Computed properties of CaHfMoO6 (F-43m)

This crystal was derived from BaHfMoO6 (F-43m; itself a randomly generated crystal) by replacing Ba by Ca.

Method
VASP relaxed the cell in PBE, with PBE PAW potentials (O, Ca_sv, Mo_sv, Hf_pv), a 520 eV cutoff, Gaussian smearing of 0.02 eV. That geometry also served for the hybrid PBE0@PBE (GPAW) and r2SCAN (GPAW). A copy was also relaxed with the machine-learned potential PET-MAD-S 1.6.

Computing times, on virtual CPUs of a shared server
Method | k-points | One run
PBE (VASP) | 5×5×5 | not given
r2SCAN (GPAW) | 5×5×5 | 11 min on 2 CPUs
PBE0@PBE (GPAW) | 3×3×3 | 2.2 min on 2 CPUs
PET-MAD-S 1.6 | n/a | under 1 s on 1 CPU
One run is the wall time to compute the 9-atom cell from scratch, at fixed geometry with those k-points, plus any analysis of its bands, orbitals and charges, which differs between methods.

A machine-learned potential finds that this structure, once disturbed, distorts and gains at least 49 meV per atom.

Structure
{"space_group": "F-43m (No. 216)", "abc_angstrom": [7.943, 7.943, 7.943], "angles": [90, 90, 90], "sites": [["O", "24f", 0, 0, 0.241], ["Mo", "4a", 0, 0, 0], ["Ca", "4c", 0.25, 0.25, 0.25], ["Hf", "4b", 0, 0, 0.5]]}

Properties
Property | Method and value
Band gap (eV) | PBE gives 1.37, PBE0@PBE gives 3.78, r2SCAN gives 1.67
Formation energy (eV/atom) | PBE gives −2.696
Volume per atom (Å³) | PBE gives 13.92, PET-MAD-S 1.6 gives 13.65
Mean electronic permittivity | PBE gives 6.09
Highest TO phonon at Γ (cm⁻¹) | PBE gives 921, PET-MAD-S 1.6 gives 958

In PBE the gap is direct; the valence edge is mainly O p; the conduction edge is mainly Mo d and Hf d.

Stability
At 0 K, PBE finds it unstable, with imaginary vibration at the zone centre (down to 176i cm⁻¹).